Relaxed crystal structures

TiMn2Rh (Fm-3m), relaxed in r2SCAN:
{"group": "Fm-3m", "cell": {"a": 6.119}, "sites": [["Ti", "4a", 0, 0, 0], ["Mn", "8c", 0.25, 0.25, 0.25], ["Rh", "4b", 0.5, 0.5, 0.5]]}

TiMn2Rh (F-43m), relaxed in r2SCAN:
{"group": "F-43m", "cell": {"a": 6.157}, "sites": [["Ti", "4a", 0, 0, 0], ["Mn", "4b", 0.5, 0.5, 0.5], ["Mn", "4c", 0.25, 0.25, 0.25], ["Rh", "4d", 0.75, 0.75, 0.75]]}

TiMn2Rh (P4mm), relaxed in r2SCAN:
{"group": "P4mm", "cell": {"a": 3.085, "c": 6.081}, "sites": [["Ti", "1a", 0, 0, 0], ["Rh", "1b", 0.5, 0.5, 0.2388], ["Mn", "1a", 0, 0, 0.4964], ["Mn", "1b", 0.5, 0.5, 0.7345]]}

TiMn2Rh (P4mm), relaxed in r2SCAN:
{"group": "P4mm", "cell": {"a": 3.073, "c": 12.48}, "sites": [["Ti", "1a", 0, 0, 0], ["Rh", "1b", 0.5, 0.5, 0.1292], ["Ti", "1a", 0, 0, 0.2555], ["Rh", "1b", 0.5, 0.5, 0.3699], ["Mn", "1a", 0, 0, 0.4989], ["Mn", "1b", 0.5, 0.5, 0.6174], ["Mn", "1a", 0, 0, 0.7458], ["Mn", "1b", 0.5, 0.5, 0.8695]]}

TiMn2Rh (P4/mmm), relaxed in r2SCAN:
{"group": "P4/mmm", "cell": {"a": 3.738, "c": 4.118}, "sites": [["Ti", "1a", 0, 0, 0], ["Rh", "1c", 0.5, 0.5, 0], ["Mn", "2e", 0, 0.5, 0.5]]}

TiMn2Rh (P4/mmm), relaxed in r2SCAN:
{"group": "P4/mmm", "cell": {"a": 3.098, "c": 11.965}, "sites": [["Mn", "1a", 0, 0, 0], ["Ti", "2h", 0.5, 0.5, 0.1284], ["Rh", "2g", 0, 0, 0.2504], ["Mn", "2h", 0.5, 0.5, 0.3791], ["Mn", "1b", 0, 0, 0.5]]}

TiMn2Rh (P4/nmm), relaxed in r2SCAN:
{"group": "P4/nmm", "origin": 1, "cell": {"a": 4.15, "c": 6.813}, "sites": [["Rh", "2a", 0, 0, 0], ["Mn", "2b", 0, 0, 0.5], ["Ti", "2c", 0, 0.5, 0.2315], ["Mn", "2c", 0, 0.5, 0.7527]]}

TiMn2Rh (P4/nmm), relaxed in r2SCAN:
{"group": "P4/nmm", "origin": 1, "cell": {"a": 4.474, "c": 5.916}, "sites": [["Ti", "2a", 0, 0, 0], ["Mn", "2b", 0, 0, 0.5], ["Rh", "2c", 0, 0.5, 0.2228], ["Mn", "2c", 0, 0.5, 0.7126]]}

TiMn2Rh (P4/mmm), relaxed in r2SCAN:
{"group": "P4/mmm", "cell": {"a": 3.045, "c": 12.478}, "sites": [["Rh", "1a", 0, 0, 0], ["Ti", "2h", 0.5, 0.5, 0.1296], ["Mn", "2g", 0, 0, 0.2611], ["Mn", "2h", 0.5, 0.5, 0.38], ["Rh", "1b", 0, 0, 0.5]]}

TiMn2Rh (Cmcm), relaxed in r2SCAN:
{"group": "Cmcm", "cell": {"a": 5.271, "b": 9.948, "c": 4.435}, "sites": [["Rh", "4c", 0, 0.3293, 0.25], ["Ti", "4c", 0, 0.8106, 0.25], ["Mn", "8g", 0.2515, 0.0693, 0.25]]}

TiMn2Rh (I4/mmm), relaxed in r2SCAN:
{"group": "I4/mmm", "cell": {"a": 3.748, "c": 8.171}, "sites": [["Ti", "2a", 0, 0, 0], ["Rh", "2b", 0, 0, 0.5], ["Mn", "4d", 0, 0.5, 0.25]]}

TiMn2Rh (P4mm), relaxed in r2SCAN:
{"group": "P4mm", "cell": {"a": 3.082, "c": 12.276}, "sites": [["Ti", "1a", 0, 0, 0], ["Rh", "1b", 0.5, 0.5, 0.1153], ["Mn", "1a", 0, 0, 0.2454], ["Ti", "1b", 0.5, 0.5, 0.3778], ["Rh", "1a", 0, 0, 0.4977], ["Mn", "1b", 0.5, 0.5, 0.6245], ["Mn", "1a", 0, 0, 0.7467], ["Mn", "1b", 0.5, 0.5, 0.8676]]}

TiMn2Rh (P4/mmm), relaxed in r2SCAN:
{"group": "P4/mmm", "cell": {"a": 3.041, "c": 49.422}, "sites": [["Ti", "2g", 0, 0, 0.0288], ["Ti", "2g", 0, 0, 0.0938], ["Ti", "2g", 0, 0, 0.1516], ["Ti", "2g", 0, 0, 0.2772], ["Mn", "1c", 0.5, 0.5, 0], ["Mn", "1d", 0.5, 0.5, 0.5], ["Mn", "2g", 0, 0, 0.2144], ["Mn", "2g", 0, 0, 0.3401], ["Mn", "2g", 0, 0, 0.4022], ["Mn", "2g", 0, 0, 0.4682], ["Mn", "2h", 0.5, 0.5, 0.1218], ["Mn", "2h", 0.5, 0.5, 0.3699], ["Mn", "2h", 0.5, 0.5, 0.4355], ["Rh", "2h", 0.5, 0.5, 0.061], ["Rh", "2h", 0.5, 0.5, 0.1816], ["Rh", "2h", 0.5, 0.5, 0.2478], ["Rh", "2h", 0.5, 0.5, 0.3079]]}
